Relaxed point defects in Bi2SeO5 (Aem2)

Each is one defect in a periodic cell, named by the atoms that it adds and removes. Nearby atoms may have rearranged, and its site needn't be the most stable one. Unless it was free, the lattice is the bulk crystal's, which may come from another functional.

Se in place of one O atom (Bi24O59Se13, charge -2), loosely relaxed in r2SCAN+rVV10:
96
Lattice="-11.3243 0 0 0 8.1218 8.2126 0 8.1218 -8.2126" pbc="T T T"
O -0.008 8.176 -6.913
Se -6.651 9.461 -6.33
Se -7.34 6.585 -5.951
Bi -9.953 9.586 -5.753
Bi -1.243 6.855 -5.629
Se -3.845 9.5 -5.634
O -8.845 7.119 -5.299
O -2.163 9.33 -5.246
O -6.505 5.914 -4.631
O -11.306 5.461 -4.418
O -4.396 10.408 -4.291
O -11.258 10.813 -4.324
O -11.268 8.107 -4.189
O -3.443 5.548 -4.106
O -8.952 4.582 -3.766
O -7.844 10.938 -3.709
O -2.218 12.353 -3.366
Bi -9.934 6.63 -3.058
Bi -7.071 4.1 -3.007
Se -4.083 6.743 -3.036
Se -7.173 9.522 -2.96
Bi -1.163 9.456 -2.947
Bi -1.287 4.049 -2.79
Bi -9.959 12.206 -2.777
Bi -4.204 12.202 -2.834
O -2.591 7.257 -2.392
O -8.613 8.91 -2.292
O -8.281 2.559 -2.146
O -4.836 2.416 -1.83
O -4.773 5.815 -1.783
O -0.012 5.434 -1.688
O -11.217 10.783 -1.663
O -6.668 13.799 -1.744
O -0.106 2.653 -1.579
O -6.37 10.258 -1.645
O -11.214 13.597 -1.582
O -7.948 5.585 -1.375
O 0.001 8.129 -1.434
O -3.394 13.79 -1.293
O -3.338 10.711 -1.227
O -2.328 4.05 -0.761
O -8.992 11.836 -0.769
Se -7.42 1.797 -0.464
Se -7.231 6.704 -0.263
Bi -1.349 1.413 -0.157
Bi -4.317 4.086 -0.198
Bi -1.188 6.708 -0.226
Bi -10.015 9.531 -0.25
Se -4.041 9.469 -0.238
Bi -7.023 12.014 -0.158
Se -4.174 14.898 -0.212
Bi -10.146 14.966 -0.166
Bi -1.325 12.176 -0.051
O -9.169 1.547 0.041
Bi -9.935 3.909 -0.041
O -8.647 7.247 0.5
O -2.611 8.912 0.489
O -2.788 15.5 0.566
O -6.523 5.648 0.883
O -4.851 13.825 0.934
O -4.792 10.379 1.002
O -11.244 5.417 1.121
O -0.115 10.735 1.052
O -0.123 13.647 1.101
O -0.008 2.703 1.172
O -0.018 8.088 1.311
O -7.923 10.445 1.31
O -3.539 2.554 1.357
O -3.425 5.569 1.383
O -8.017 13.304 1.437
O -2.315 12.135 1.959
O -9.032 3.885 2.067
Se -4.096 6.708 2.492
Se -7.24 9.431 2.523
Bi -10.093 6.736 2.551
Bi -1.249 9.46 2.556
Bi -10.058 12.197 2.617
Bi -4.291 12.155 2.551
Bi -7.028 4.006 2.661
Bi -1.265 4.004 2.709
O -2.64 7.252 3.184
O -8.695 8.991 3.283
O -6.523 10.584 3.563
O -4.758 5.723 3.726
O -0.062 5.434 3.847
O -11.208 10.777 3.893
O -0.075 8.05 4.003
O -7.946 5.691 4.103
O -3.409 10.631 4.113
Se -4.129 9.508 5.215
Bi -1.316 6.647 5.262
Se -7.328 6.747 5.306
Bi -10.082 9.417 5.361
O -8.85 7.176 5.947
O -2.707 8.962 5.968
O -0.16 8.074 6.853

Se in place of one O atom (Bi24O59Se13, charge -4), loosely relaxed in r2SCAN+rVV10:
96
Lattice="-11.3243 0 0 0 8.1218 8.2126 0 8.1218 -8.2126" pbc="T T T"
O -11.307 8.181 -6.917
Se -6.645 9.248 -6.227
Se -7.373 6.49 -5.958
Bi -9.755 9.707 -5.772
Se -3.779 9.494 -5.71
Bi -1.181 6.905 -5.611
O -8.909 6.974 -5.344
O -2.082 9.585 -5.333
O -6.531 5.943 -4.587
O -4.371 10.647 -4.575
O -11.322 5.48 -4.4
O -11.195 10.881 -4.324
O -3.472 5.54 -4.095
O -11.232 8.123 -4.139
O -8.453 10.482 -3.674
O -8.999 4.507 -3.638
O -2.242 12.392 -3.4
Se -4.074 6.85 -3.115
Bi -9.978 6.596 -3.016
Bi -7.054 4.115 -2.947
Se -7.347 9.393 -2.949
Bi -1.108 9.488 -2.943
Bi -4.258 12.243 -2.897
Bi -9.908 12.234 -2.774
Bi -1.437 4.061 -2.613
O -2.561 7.293 -2.443
O -8.161 2.493 -2.077
O -4.937 2.384 -1.86
O -8.484 8.602 -1.95
O -6.451 10.387 -1.87
O -4.856 6.065 -1.846
O -6.742 13.807 -1.776
O -0.073 5.47 -1.666
O -11.172 10.795 -1.672
O -0.128 2.663 -1.581
O -11.261 13.591 -1.538
O -0.023 8.152 -1.388
O -3.382 10.677 -1.307
O -3.434 13.835 -1.324
O -7.855 5.489 -1.211
O -8.972 11.81 -0.764
O -2.375 4.005 -0.636
Se -7.387 1.63 -0.455
Se -7.221 6.844 -0.278
Se -4.067 9.462 -0.282
Bi -1.177 6.725 -0.168
Bi -9.999 9.524 -0.204
Bi -6.991 11.991 -0.205
Se -4.178 14.92 -0.197
Bi -10.154 15.005 -0.154
Bi -1.335 1.468 -0.11
O -9.13 1.416 0.033
Bi -9.838 3.948 0.002
Bi -4.549 4.143 -0.038
Bi -1.325 12.198 -0.047
O -8.682 7.24 0.521
O -2.64 8.915 0.46
O -2.774 15.467 0.586
O -6.341 6.06 0.926
O -4.812 10.391 0.948
O -4.852 13.816 0.928
O -3.633 2.274 1.061
O -11.114 5.46 1.109
O -0.126 10.768 1.062
O -0.143 13.647 1.133
O -11.26 2.743 1.176
O -7.81 10.307 1.173
O -0.022 8.117 1.35
O -3.437 5.582 1.385
O -7.933 13.092 1.555
O -8.796 3.719 1.94
O -2.342 12.078 1.958
Bi -6.6 3.786 2.543
Se -4.069 6.762 2.484
Se -7.226 9.415 2.521
Bi -10.049 6.803 2.588
Bi -1.274 9.513 2.575
Bi -4.307 12.16 2.577
Bi -1.245 3.997 2.732
Bi -10.082 12.2 2.689
O -2.576 7.236 3.154
O -8.743 9.093 3.227
O -6.555 10.633 3.512
O -4.752 5.798 3.722
O -0.052 5.474 3.846
O -11.265 10.78 3.894
O -7.853 5.819 3.979
O -0.087 8.095 4.035
O -3.451 10.615 4.123
Se -4.171 9.485 5.236
Bi -1.314 6.652 5.271
Se -7.378 6.79 5.268
Bi -10.12 9.447 5.375
O -8.961 7.126 5.871
O -2.742 8.986 6.014
O -0.138 8.103 6.841

Se in place of one O atom (Bi24O59Se13, charge +3, atomic moments summing to 0.8 μB), loosely relaxed in r2SCAN+rVV10:
96
Lattice="-11.3243 0 0 0 8.1218 8.2126 0 8.1218 -8.2126" pbc="T T T"
Se -11.323 8.119 -6.087
Bi -1.899 6.166 -5.73
Se -7.176 6.792 -5.727
Se -4.148 9.452 -5.727
Bi -9.427 10.075 -5.732
O -8.49 7.423 -4.865
O -2.836 8.819 -4.864
O -6.429 5.718 -4.616
O -4.893 10.528 -4.617
O -0.114 5.43 -4.414
O -11.206 10.818 -4.415
O -11.317 8.126 -4.33
O -7.757 10.848 -4.053
O -3.571 5.388 -4.046
O -9.082 4.435 -3.524
O -2.237 11.811 -3.522
Bi -10.005 6.594 -3.04
Bi -1.314 9.65 -3.04
Bi -7.08 4.192 -2.94
Se -4.092 6.639 -2.934
Se -7.224 9.605 -2.937
Bi -4.239 12.053 -2.942
Bi -1.293 4.028 -2.839
Bi -10.029 12.22 -2.839
O -2.558 7.057 -2.341
O -8.752 9.18 -2.336
O -4.793 2.415 -1.844
O -6.532 13.835 -1.838
O -0.051 5.41 -1.653
O -4.784 5.682 -1.698
O -6.535 10.574 -1.709
O -11.269 10.835 -1.655
O -0.023 2.688 -1.644
O -11.3 13.557 -1.642
O 0.001 8.124 -1.472
O -3.342 10.459 -1.451
O -7.958 2.641 -1.398
O -7.978 5.785 -1.449
O -3.367 13.604 -1.395
O -2.243 3.751 -0.707
O -9.08 12.493 -0.705
Se -7.19 1.493 -0.346
Bi -1.393 1.614 -0.297
Se -7.256 6.856 -0.284
Se -4.07 9.391 -0.287
Bi -9.929 14.632 -0.298
Se -4.129 14.753 -0.34
Bi -10.011 4.132 -0.188
Bi -1.235 6.792 -0.239
Bi -10.087 9.454 -0.239
Bi -1.31 12.113 -0.188
Bi -4.251 3.991 -0.123
Bi -7.072 12.255 -0.121
O -8.597 0.934 0.443
O -2.717 15.306 0.445
O -8.701 7.346 0.47
O -2.63 8.896 0.471
O -6.458 2.477 0.846
O -4.783 10.451 0.848
O -6.544 5.8 0.854
O -4.861 13.772 0.854
O -11.113 2.659 1.055
O -11.2 5.465 1.101
O -0.122 10.78 1.099
O -0.212 13.587 1.057
O -11.322 8.123 1.312
O -3.319 2.438 1.433
O -3.304 5.544 1.356
O -8.02 10.699 1.358
O -8.004 13.802 1.436
O -8.878 4.041 1.962
O -2.445 12.199 1.96
Bi -6.825 4.231 2.537
Se -3.978 6.692 2.463
Bi -10.049 6.774 2.542
Bi -1.272 9.472 2.542
Se -7.342 9.552 2.464
Bi -4.497 12.012 2.539
Bi -1.21 4.063 2.639
Bi -10.114 12.183 2.638
O -2.523 7.211 3.17
O -8.793 9.027 3.173
O -4.661 5.67 3.664
O -6.66 10.574 3.666
O -0.069 5.468 3.888
O -11.252 10.777 3.887
O -7.815 5.684 3.992
O -3.503 10.558 3.991
O 0 8.123 4.064
Se -7.233 6.747 5.223
Se -4.094 9.497 5.221
Bi -1.263 6.831 5.34
Bi -10.06 9.413 5.34
O -8.787 7.113 5.879
O -2.544 9.124 5.883
O 0.001 8.123 6.842

Se in place of one O atom (Bi24O59Se13, charge +1, atomic moments summing to 0.8 μB), loosely relaxed in r2SCAN+rVV10:
96
Lattice="-11.3243 0 0 0 8.1218 8.2126 0 8.1218 -8.2126" pbc="T T T"
Se -11.319 8.127 -6.431
Bi -1.721 6.203 -5.731
Se -7.182 6.801 -5.734
Se -4.143 9.443 -5.735
Bi -9.61 10.034 -5.735
O -8.489 7.449 -4.875
O -2.839 8.793 -4.873
O -6.434 5.737 -4.61
O -4.889 10.512 -4.613
O -0.037 5.404 -4.414
O -11.282 10.846 -4.416
O -11.312 8.13 -4.124
O -3.53 5.397 -3.999
O -7.802 10.837 -4.007
O -9.031 4.275 -3.54
O -2.289 11.972 -3.54
Bi -10.06 6.732 -3.052
Bi -1.256 9.511 -3.052
Bi -7.042 4.154 -2.953
Bi -4.278 12.091 -2.954
Se -4.079 6.659 -2.937
Se -7.239 9.584 -2.939
Bi -1.301 4.032 -2.804
Bi -10.021 12.218 -2.803
O -2.564 7.131 -2.333
O -8.746 9.103 -2.327
O -4.769 2.395 -1.837
O -6.557 13.857 -1.83
O -11.317 2.706 -1.657
O -0.098 5.458 -1.663
O -4.75 5.736 -1.662
O -6.57 10.518 -1.672
O -11.221 10.787 -1.667
O -0.007 13.539 -1.654
O -7.921 2.619 -1.403
O -7.858 5.71 -1.419
O 0 8.123 -1.412
O -3.458 10.533 -1.422
O -3.402 13.622 -1.401
O -2.24 3.878 -0.714
O -9.082 12.369 -0.714
Se -7.202 1.463 -0.331
Se -7.202 6.816 -0.272
Se -4.124 9.431 -0.276
Se -4.116 14.78 -0.328
Bi -1.31 1.575 -0.247
Bi -9.981 4.195 -0.188
Bi -1.256 6.78 -0.214
Bi -10.066 9.464 -0.213
Bi -1.341 12.049 -0.189
Bi -10.013 14.671 -0.247
Bi -4.242 3.997 -0.135
Bi -7.08 12.25 -0.135
O -8.632 0.927 0.421
O -8.676 7.281 0.449
O -2.683 15.313 0.423
O -2.656 8.96 0.451
O -6.476 2.445 0.868
O -6.488 5.8 0.911
O -4.838 10.454 0.9
O -4.846 13.8 0.871
O -11.111 2.785 1.012
O -0.214 13.461 1.015
O -11.19 5.518 1.071
O -0.131 10.725 1.068
O -11.322 8.122 1.335
O -3.308 2.442 1.435
O -3.36 5.548 1.381
O -7.967 10.694 1.378
O -8.015 13.796 1.439
O -8.912 4.057 1.942
O -2.412 12.181 1.938
Bi -6.88 4.185 2.536
Se -4.034 6.723 2.46
Bi -10.05 6.765 2.543
Se -7.283 9.524 2.456
Bi -1.27 9.48 2.542
Bi -4.441 12.058 2.535
Bi -1.276 4.09 2.672
Bi -10.049 12.157 2.672
O -2.573 7.228 3.169
O -8.738 9.012 3.172
O -4.746 5.738 3.667
O -6.571 10.513 3.661
O -11.23 10.751 3.85
O -0.091 5.494 3.852
O -7.832 5.663 4.003
O -3.486 10.576 4
O 0 8.123 4.063
Se -7.247 6.754 5.205
Se -4.081 9.491 5.203
Bi -1.276 6.816 5.318
Bi -10.047 9.429 5.318
O -8.782 7.147 5.854
O -2.552 9.091 5.858
O -11.323 8.123 6.798

Se in place of one O atom (Bi24O59Se13, charge +5, atomic moments summing to 0.8 μB), loosely relaxed in r2SCAN+rVV10:
96
Lattice="-11.3243 0 0 0 8.1218 8.2126 0 8.1218 -8.2126" pbc="T T T"
Se -1.192 9.536 -6.097
Se -4.345 9.451 -5.766
Bi -1.669 6.335 -5.708
Se -7.136 6.79 -5.646
Bi -9.438 9.8 -5.559
O -0.219 8.318 -5.393
O -2.926 8.794 -4.963
O -8.48 7.393 -4.79
O -4.942 10.485 -4.559
O -6.423 5.686 -4.541
O -0.033 5.572 -4.37
O -11.141 10.837 -4.288
O -3.467 5.587 -4.144
O -7.782 10.691 -4.07
O -9.096 4.458 -3.468
O -2.202 11.884 -3.393
Bi -7.081 4.146 -2.878
Bi -1.295 4.16 -2.85
Bi -9.893 6.526 -2.929
Se -4.091 6.694 -2.943
Bi -4.25 12.056 -2.855
Se -7.204 9.568 -2.847
Bi -1.292 9.761 -2.844
Bi -9.968 12.234 -2.798
O -8.738 9.146 -2.26
O -2.59 7.055 -2.234
O -4.886 2.237 -1.897
O -4.853 5.61 -1.859
O -6.506 13.84 -1.839
O -0.097 2.701 -1.677
O -6.565 10.639 -1.686
O -11.294 5.411 -1.568
O -11.299 10.894 -1.551
O -11.254 13.578 -1.564
O -0.037 8.2 -1.444
O -3.231 10.434 -1.436
O -3.388 13.613 -1.404
O -8.014 2.609 -1.284
O -8.152 5.669 -1.299
O -2.383 3.709 -0.865
Bi -1.64 1.485 -0.695
O -9.054 12.57 -0.621
Se -4.073 14.826 -0.363
Se -7.225 1.416 -0.289
Bi -4.38 3.948 -0.247
Se -7.31 6.792 -0.243
Bi -1.213 6.818 -0.21
Se -4.013 9.413 -0.23
Bi -10.067 9.472 -0.186
Bi -9.885 14.689 -0.243
Bi -10.054 3.989 -0.066
Bi -1.278 12.223 -0.103
Bi -7.043 12.319 -0.068
O -2.586 15.344 0.313
O -8.69 7.424 0.527
O -2.584 8.863 0.513
O -8.592 0.841 0.564
O -6.446 2.379 0.896
O -6.642 5.751 0.919
O -4.637 10.559 0.852
O -4.79 13.914 0.887
O -11.151 2.238 1.122
O -3.473 5.527 1.133
O -0.088 13.657 1.131
O -11.18 5.393 1.204
O -0.105 10.826 1.164
O -11.279 8.138 1.325
O -3.551 2.416 1.371
O -8.006 10.764 1.406
O -7.971 13.847 1.478
O -8.926 3.747 1.99
O -2.322 12.363 2.042
Se -3.885 6.538 2.454
Se -7.318 9.609 2.491
Bi -4.39 12.202 2.534
Bi -6.888 4.093 2.563
Bi -9.977 6.841 2.576
Bi -1.21 9.517 2.569
Bi -10.077 12.241 2.631
Bi -1.278 4.345 2.822
O -2.265 6.603 3.043
O -8.777 9.044 3.169
O -4.632 5.499 3.583
O -6.676 10.611 3.733
O -11.257 10.841 3.884
O -11.239 5.479 4.015
O -11.297 8.141 4.04
O -7.882 5.572 4.055
O -3.473 10.756 4.065
Se -4.212 9.527 5.01
Se -7.246 6.706 5.203
Bi -10.058 9.457 5.32
Bi -1.196 6.788 5.376
O -2.703 8.916 5.647
O -8.76 7.146 5.9
O -0.035 8.163 6.761

Se in place of one O atom (Bi24O59Se13, charge -1, atomic moments summing to 0.7 μB), loosely relaxed in r2SCAN+rVV10:
96
Lattice="-11.3243 0 0 0 8.1218 8.2126 0 8.1218 -8.2126" pbc="T T T"
O -11.318 8.169 -6.905
Se -6.564 9.583 -6.574
Se -7.284 6.613 -5.861
Bi -9.959 9.587 -5.74
Bi -1.22 6.863 -5.621
Se -3.825 9.509 -5.64
O -8.761 7.18 -5.193
O -2.161 9.333 -5.203
O -6.484 5.871 -4.551
O -11.271 5.489 -4.391
O -4.435 10.447 -4.348
O -11.245 10.828 -4.326
O -11.212 8.141 -4.184
O -3.436 5.54 -4.131
O -7.938 10.84 -3.818
O -8.963 4.492 -3.666
O -2.232 12.364 -3.394
Bi -7.024 4.138 -2.99
Bi -9.924 6.641 -3.013
Se -4.049 6.725 -3.038
Se -7.187 9.52 -2.977
Bi -1.14 9.458 -2.934
Bi -4.223 12.219 -2.853
Bi -1.311 4.077 -2.789
Bi -9.974 12.234 -2.757
O -2.536 7.211 -2.414
O -8.576 8.887 -2.232
O -8.19 2.58 -1.952
O -4.889 2.377 -1.796
O -4.738 5.791 -1.787
O -6.719 13.819 -1.778
O -6.385 10.359 -1.722
O -11.202 10.785 -1.656
O -0.138 2.649 -1.61
O -0.009 5.428 -1.646
O -11.273 13.587 -1.575
O -11.3 8.124 -1.429
O -7.913 5.567 -1.328
O -3.35 10.716 -1.282
O -3.397 13.784 -1.289
O -2.327 3.991 -0.759
Se -7.514 1.446 -0.662
O -9.007 11.874 -0.741
Se -4.055 9.487 -0.284
Bi -1.359 1.424 -0.169
Bi -4.305 4.052 -0.177
Se -7.218 6.699 -0.218
Bi -1.198 6.756 -0.213
Bi -9.999 9.55 -0.233
Bi -7.03 12.046 -0.155
Se -4.155 14.891 -0.189
Bi -10.15 14.969 -0.178
O -9.156 1.219 -0.059
Bi -10.003 4.003 -0.045
Bi -1.321 12.184 -0.041
O -2.617 8.939 0.445
O -8.646 7.225 0.526
O -2.755 15.476 0.578
O -6.501 5.648 0.933
O -4.81 10.398 0.953
O -4.826 13.816 0.959
O -11.304 2.692 1.145
O -11.226 5.441 1.106
O -0.087 10.754 1.063
O -0.135 13.635 1.129
O -3.456 2.536 1.344
O -0.039 8.106 1.317
O -7.909 10.487 1.323
O -3.407 5.538 1.401
O -7.973 13.393 1.469
O -9.007 3.925 2.007
O -2.309 12.032 1.98
Se -4.091 6.712 2.472
Se -7.241 9.449 2.527
Bi -1.296 9.519 2.527
Bi -10.106 6.781 2.569
Bi -4.288 12.124 2.557
Bi -1.275 4.011 2.726
Bi -7.032 4.062 2.663
Bi -10.05 12.204 2.652
O -2.643 7.267 3.17
O -8.704 9.009 3.269
O -6.534 10.572 3.607
O -4.776 5.759 3.719
O -0.08 5.466 3.84
O -11.259 10.804 3.876
O -7.938 5.715 4.032
O -0.101 8.097 4.03
O -3.417 10.642 4.173
Se -4.152 9.493 5.24
Bi -1.356 6.65 5.262
Se -7.376 6.762 5.274
Bi -10.166 9.411 5.338
O -8.942 7.114 5.864
O -2.743 8.936 6.008
O -0.153 8.085 6.822

Se in place of one O atom (Bi24O59Se13, charge -3, atomic moments summing to 0.7 μB), loosely relaxed in r2SCAN+rVV10:
96
Lattice="-11.3243 0 0 0 8.1218 8.2126 0 8.1218 -8.2126" pbc="T T T"
O -11.317 8.18 -6.925
Se -6.663 9.304 -6.223
Se -7.375 6.507 -5.949
Bi -9.814 9.666 -5.766
Se -3.81 9.532 -5.673
Bi -1.194 6.892 -5.616
O -8.919 6.996 -5.356
O -2.108 9.576 -5.307
O -6.553 5.968 -4.564
O -4.39 10.645 -4.507
O -0.004 5.47 -4.394
O -11.204 10.859 -4.313
O -11.235 8.122 -4.163
O -3.466 5.525 -4.093
O -8.307 10.578 -3.702
O -9.016 4.501 -3.648
O -2.225 12.394 -3.377
Se -4.072 6.776 -3.063
Bi -7.079 4.108 -2.968
Bi -9.95 6.61 -3.026
Se -7.291 9.421 -2.942
Bi -1.111 9.475 -2.938
Bi -4.234 12.254 -2.867
Bi -9.917 12.226 -2.779
Bi -1.336 4.057 -2.727
O -2.565 7.265 -2.432
O -8.156 2.465 -2.1
O -8.486 8.658 -1.993
O -4.874 2.493 -1.877
O -4.789 5.916 -1.782
O -6.402 10.385 -1.831
O -6.733 13.823 -1.758
O -0.025 5.447 -1.674
O -11.178 10.786 -1.667
O -0.117 2.665 -1.57
O -11.251 13.593 -1.54
O 0 8.132 -1.414
O -7.904 5.527 -1.265
O -3.352 10.703 -1.288
O -3.412 13.83 -1.3
O -8.973 11.813 -0.766
O -2.346 4.08 -0.708
Se -7.395 1.681 -0.44
Se -7.249 6.802 -0.254
Se -4.046 9.474 -0.285
Bi -4.379 4.14 -0.164
Bi -1.17 6.712 -0.195
Bi -9.992 9.52 -0.211
Bi -6.997 11.998 -0.192
Se -4.171 14.924 -0.19
Bi -10.143 14.991 -0.162
Bi -1.326 1.426 -0.118
Bi -1.312 12.191 -0.053
O -9.137 1.444 0.037
Bi -9.894 3.936 -0.018
O -8.712 7.248 0.502
O -2.623 8.915 0.453
O -2.77 15.491 0.589
O -4.841 13.83 0.943
O -6.449 5.929 0.955
O -4.799 10.389 0.952
O -3.639 2.354 1.12
O -11.154 5.439 1.103
O -0.114 10.761 1.068
O -0.128 13.65 1.135
O -11.287 2.724 1.177
O -7.825 10.32 1.182
O -0.031 8.097 1.333
O -3.432 5.551 1.425
O -7.941 13.11 1.564
O -8.903 3.762 1.996
O -2.33 12.09 1.958
Bi -6.799 3.852 2.537
Se -4.085 6.742 2.494
Se -7.236 9.42 2.522
Bi -10.071 6.783 2.573
Bi -1.278 9.493 2.559
Bi -4.301 12.148 2.552
Bi -1.259 3.981 2.742
Bi -10.079 12.197 2.666
O -2.611 7.262 3.173
O -8.75 9.089 3.228
O -6.558 10.637 3.512
O -0.06 5.465 3.842
O -4.761 5.802 3.751
O -11.275 10.79 3.908
O -7.87 5.736 4.011
O -0.085 8.087 4.02
O -3.424 10.599 4.09
Se -4.16 9.523 5.234
Bi -1.315 6.646 5.264
Se -7.373 6.766 5.263
Bi -10.108 9.434 5.366
O -8.949 7.127 5.859
O -2.749 8.993 6.013
O -0.136 8.097 6.842

Se in place of one Bi atom (Bi23O60Se13, charge +3), loosely relaxed in r2SCAN+rVV10:
96
Lattice="-11.3243 0 0 0 8.1218 8.2126 0 8.1218 -8.2126" pbc="T T T"
O -0.004 8.189 -6.899
Se -4.108 9.576 -5.809
Se -7.303 6.694 -5.74
Bi -1.307 6.784 -5.747
Bi -10.002 9.338 -5.593
O -8.83 7.148 -5.077
O -2.704 9.038 -5.017
O -4.832 10.652 -4.673
O -6.606 5.722 -4.531
O -0.107 5.359 -4.36
O -0.105 10.727 -4.448
O -0.004 8.057 -4.171
O -7.905 10.678 -4.165
O -3.034 5.408 -3.855
O -9.143 4.052 -3.504
O -2.287 12.179 -3.445
Se -3.962 6.647 -2.987
Se -7.262 9.512 -3.048
Bi -1.249 9.491 -2.952
Bi -7.166 4.062 -2.874
Bi -1.303 4.063 -2.912
Bi -10.067 6.652 -2.915
Bi -4.298 12.182 -2.888
Bi -9.968 12.182 -2.784
O -8.76 9.011 -2.389
O -2.707 7.381 -2.12
O -4.821 2.351 -1.83
O -0.263 2.624 -1.793
O -0.259 5.496 -1.788
O -4.822 5.776 -1.827
O -6.568 10.493 -1.834
O -6.574 13.868 -1.823
O -11.221 10.764 -1.673
O -11.212 13.604 -1.669
O -8.017 2.46 -1.375
O -8.02 5.66 -1.375
O -11.315 8.089 -1.423
O -3.387 10.686 -1.32
O -3.392 13.682 -1.324
O -2.388 4.069 -1.054
O -9.045 12.164 -0.767
Se -7.24 1.382 -0.275
Bi -1.291 1.384 -0.253
Se -7.242 6.741 -0.278
Bi -1.29 6.738 -0.253
Bi -4.339 4.064 -0.241
Bi -10.011 9.477 -0.243
Se -4.053 9.52 -0.236
Bi -7.058 12.176 -0.192
Se -4.049 14.847 -0.236
Bi -10.013 14.897 -0.239
Bi -1.264 12.185 -0.093
O -2.576 8.944 0.402
O -2.565 15.415 0.395
O -8.612 0.789 0.539
Se -10.004 4.062 0.464
O -8.614 7.334 0.534
O -6.517 2.456 0.859
O -6.518 5.669 0.858
O -11.02 2.758 0.978
O -11.019 5.367 0.979
O -4.686 10.49 1.042
O -4.68 13.879 1.045
O -0.053 10.741 1.092
O -0.053 13.628 1.095
O -3.364 2.561 1.293
O -3.369 5.561 1.291
O -11.322 8.059 1.314
O -7.955 10.685 1.349
O -7.948 13.668 1.348
O -9.041 4.061 1.903
O -2.239 12.182 1.937
Se -4.101 6.669 2.409
Bi -6.91 4.062 2.54
Se -7.292 9.548 2.473
Bi -1.302 9.459 2.464
Bi -4.199 12.184 2.525
Bi -9.996 6.906 2.617
Bi -10.063 12.184 2.634
Bi -1.387 4.064 2.806
O -2.687 7.191 3.194
O -8.807 9.081 3.153
O -4.828 5.596 3.545
O -6.593 10.534 3.671
O -0.099 5.515 3.77
O -0.104 10.882 3.85
O 0.001 8.186 4.043
O -7.907 5.562 4.058
O -3.029 10.839 4.359
Se -7.264 6.729 5.173
Se -3.963 9.601 5.222
Bi -1.242 6.754 5.262
Bi -10.061 9.599 5.295
O -8.76 7.236 5.832
O -2.713 8.861 6.091
O -11.312 8.158 6.793

Se in place of one Bi atom (Bi23O60Se13, charge +1), loosely relaxed in r2SCAN+rVV10:
96
Lattice="-11.3243 0 0 0 8.1218 8.2126 0 8.1218 -8.2126" pbc="T T T"
O -11.314 8.179 -6.878
Se -7.239 6.735 -5.752
Se -4.129 9.534 -5.752
Bi -1.269 6.756 -5.704
Bi -10.004 9.351 -5.587
O -8.735 7.237 -5.074
O -2.748 8.991 -4.935
O -4.868 10.627 -4.638
O -11.214 5.47 -4.457
O -6.57 5.764 -4.523
O -0.13 10.731 -4.458
O -7.899 10.696 -4.17
O -3.415 5.617 -4.116
O -11.298 8.094 -4.138
O -9.063 4.07 -3.523
O -2.31 12.177 -3.462
Se -4.082 6.732 -2.982
Se -7.258 9.539 -3.044
Bi -7.091 4.064 -2.866
Bi -10.039 6.631 -2.932
Bi -1.255 9.473 -2.937
Bi -4.316 12.181 -2.87
Bi -1.351 4.064 -2.839
Bi -9.981 12.187 -2.759
O -8.745 9.071 -2.363
O -2.617 7.226 -2.238
O -6.534 10.527 -1.851
O -4.809 2.399 -1.811
O -0.174 2.624 -1.764
O -0.172 5.498 -1.755
O -4.794 5.718 -1.81
O -6.541 13.842 -1.842
O -11.228 10.772 -1.686
O -11.225 13.598 -1.68
O -7.952 2.517 -1.353
O -0.015 8.12 -1.405
O -3.4 10.645 -1.367
O -3.404 13.72 -1.369
O -7.95 5.601 -1.343
O -2.285 4.033 -0.788
O -9.034 12.171 -0.763
Se -7.225 1.387 -0.271
Bi -1.291 1.44 -0.298
Se -7.229 6.739 -0.267
Bi -1.282 6.702 -0.29
Se -4.081 9.488 -0.268
Se -4.076 14.875 -0.262
Bi -4.26 4.056 -0.197
Bi -10.044 9.491 -0.233
Bi -7.043 12.18 -0.189
Bi -10.052 14.887 -0.227
Bi -1.329 12.185 -0.064
O -2.621 8.94 0.419
O -2.612 15.417 0.42
O -8.627 0.812 0.498
Se -10.018 4.064 0.476
O -8.635 7.315 0.495
O -6.502 2.402 0.911
O -6.505 5.734 0.924
O -4.767 10.485 0.939
O -4.758 13.875 0.946
O -11.027 2.76 0.992
O -11.026 5.369 0.995
O -0.112 10.745 1.039
O -0.114 13.623 1.045
O -11.315 8.069 1.334
O -7.904 10.649 1.344
O -3.374 2.512 1.363
O -3.376 5.604 1.36
O -7.898 13.703 1.353
O -9.005 4.063 1.88
O -2.288 12.164 1.974
Bi -6.881 4.063 2.549
Se -4.123 6.706 2.461
Se -7.235 9.507 2.458
Bi -1.271 9.501 2.506
Bi -10.006 6.897 2.625
Bi -9.985 12.186 2.638
Bi -4.278 12.179 2.56
Bi -1.407 4.064 2.802
O -8.725 9.001 3.147
O -2.736 7.238 3.276
O -4.864 5.616 3.578
O -6.569 10.493 3.676
O -0.127 5.512 3.761
O -11.213 10.778 3.753
O -7.897 5.543 4.047
O -11.301 8.153 4.075
O -3.41 10.626 4.106
Se -7.262 6.703 5.173
Se -4.09 9.51 5.232
Bi -1.253 6.776 5.278
Bi -10.04 9.609 5.28
O -8.754 7.169 5.846
O -2.633 9.005 5.985
O -0.013 8.132 6.807
